Relaxed surfaces of Sm2Mg2Zn15 (R-3m)

Miller indices refer to the conventional cell with roughly a = 9.1 Å, c = 13.4 Å. A slab's termination, or an adsorbate's site, needn't be the most stable one. Unless it was free, the lattice is the bulk crystal's, which may come from another functional.

A (0001) slab (4 Mg, 4 Sm and 30 Zn atoms), relaxed in RPBE with the first 18 atoms held:
38
Lattice="9.2266 0 0 -4.6133 7.9904 0 0 0 23.2178" pbc="T T F"
Zn 0 2.748 9.887
Zn -2.233 6.616 9.887
Zn 2.233 6.616 9.887
Zn 2.307 1.332 10.103
Zn 6.92 1.332 10.103
Zn 4.613 5.327 10.103
Zn -2.233 4.038 10.32
Zn 2.233 4.038 10.32
Zn 0 7.906 10.32
Mg 0 0 10.96
Sm 0 5.327 12.258
Zn 2.716 0 12.367
Zn 6.51 0 12.367
Zn -1.358 2.352 12.367
Zn 1.358 2.352 12.367
Zn -3.255 5.638 12.367
Zn 3.255 5.638 12.367
Sm 4.613 2.663 12.477
Zn 3.232 0.239 7.718
Zn 5.995 0.239 7.718
Zn 1.823 2.679 7.718
Zn 7.404 2.679 7.718
Zn 3.204 5.072 7.718
Zn 6.022 5.072 7.718
Sm 0 0 7.832
Sm 0 5.327 8.075
Mg 4.613 2.663 8.866
Mg 0 0 14.212
Zn -2.281 4.01 14.425
Zn 2.281 4.01 14.425
Zn 0 7.96 14.425
Zn 2.449 1.414 14.735
Zn 6.777 1.414 14.735
Zn 4.613 5.162 14.735
Zn 0 2.721 14.768
Zn -2.256 6.63 14.768
Zn 2.256 6.63 14.768
Mg 0 5.327 15.679

A (0001) slab (4 Mg, 4 Sm and 30 Zn atoms), relaxed in RPBE with the first 19 atoms held:
38
Lattice="9.2266 0 0 -4.6133 7.9904 0 0 0 23.2178" pbc="T T F"
Zn 3.232 0.239 6.468
Zn 5.995 0.239 6.468
Zn 1.823 2.679 6.468
Zn 7.404 2.679 6.468
Zn 3.204 5.072 6.468
Zn 6.022 5.072 6.468
Sm 0 0 6.582
Sm 0 5.327 6.825
Mg 4.613 2.663 7.616
Zn 0 2.748 8.637
Zn -2.233 6.616 8.637
Zn 2.233 6.616 8.637
Zn 2.307 1.332 8.853
Zn 6.92 1.332 8.853
Zn 4.613 5.327 8.853
Zn -2.233 4.038 9.07
Zn 2.233 4.038 9.07
Zn 0 7.906 9.07
Mg 0 0 9.71
Sm 0 5.327 10.908
Zn -1.337 2.365 11.125
Zn 1.337 2.365 11.125
Zn -3.234 5.65 11.125
Zn 3.234 5.65 11.125
Zn -1.897 7.966 11.125
Zn 1.897 7.966 11.125
Sm 4.613 2.663 11.163
Mg 0 0 12.945
Zn -2.276 4.013 13.165
Zn 2.276 4.013 13.165
Zn 0 7.955 13.165
Zn 2.453 1.416 13.47
Zn 6.774 1.416 13.47
Zn 0 2.72 13.53
Zn 4.613 5.158 13.47
Zn -2.258 6.631 13.53
Zn 2.258 6.631 13.53
Mg 0 5.327 14.406

A (0001) slab (4 Mg, 4 Sm and 30 Zn atoms), relaxed in RPBE with the first 19 atoms held:
38
Lattice="9.2266 0 0 -4.6133 7.9904 0 0 0 23.2178" pbc="T T F"
Mg 0 5.327 6.289
Zn 2.449 1.414 7.233
Zn 6.777 1.414 7.233
Zn 0 2.721 7.2
Zn 4.613 5.162 7.233
Zn -2.256 6.63 7.2
Zn 2.256 6.63 7.2
Zn -2.281 4.01 7.543
Zn 2.281 4.01 7.543
Zn 0 7.96 7.543
Mg 0 0 7.756
Sm 4.613 2.663 9.491
Zn 2.716 0 9.601
Zn 6.51 0 9.601
Zn -1.358 2.352 9.601
Zn 1.358 2.352 9.601
Zn -3.255 5.638 9.601
Zn 3.255 5.638 9.601
Sm 0 5.327 9.71
Mg 0 0 10.79
Zn -2.259 4.023 11.645
Zn 2.259 4.023 11.645
Zn 0 7.936 11.645
Zn 2.333 1.347 11.898
Zn 6.894 1.347 11.898
Zn 4.613 5.297 11.898
Zn 0 2.713 12.088
Zn -2.264 6.634 12.088
Zn 2.264 6.634 12.088
Mg 4.613 2.663 13.142
Sm 0 5.327 13.868
Sm 0 0 14.032
Zn 3.233 0.229 14.263
Zn 5.994 0.229 14.263
Zn 1.815 2.685 14.263
Zn 7.412 2.685 14.263
Zn 3.195 5.076 14.263
Zn 6.031 5.076 14.263

A (0001) slab with N added as an adsorbate (4 Mg, 1 N, 4 Sm and 30 Zn atoms), relaxed in RPBE with the first 19 atoms held:
39
Lattice="9.2266 0 0 -4.6133 7.9904 0 0 0 23.2178" pbc="T T F"
Mg 0 5.327 6.289
Zn 2.449 1.414 7.233
Zn 6.777 1.414 7.233
Zn 0 2.721 7.2
Zn 4.613 5.162 7.233
Zn -2.256 6.63 7.2
Zn 2.256 6.63 7.2
Zn -2.281 4.01 7.543
Zn 2.281 4.01 7.543
Zn 0 7.96 7.543
Mg 0 0 7.756
Sm 4.613 2.663 9.491
Zn 2.716 0 9.601
Zn 6.51 0 9.601
Zn -1.358 2.352 9.601
Zn 1.358 2.352 9.601
Zn -3.255 5.638 9.601
Zn 3.255 5.638 9.601
Sm 0 5.327 9.71
Mg 4.611 7.989 10.816
Zn -2.25 4.028 11.639
Zn 2.252 3.976 11.624
Zn -0.044 7.953 11.624
Zn 2.284 1.319 11.91
Zn 6.862 1.389 11.87
Zn 4.634 5.248 11.87
Zn 2.244 6.622 11.971
Zn -0.014 2.723 12.11
Zn -2.262 6.617 12.11
Mg 4.572 2.64 13.185
Sm 0.188 5.435 13.905
N 2.269 6.637 14.142
Sm 4.329 7.826 14.067
Zn 7.431 2.735 14.238
Zn 6.084 5.068 14.238
Zn 3.128 0.22 14.269
Zn 5.828 0.415 14.294
Zn 1.754 2.599 14.269
Zn 3.274 4.84 14.294
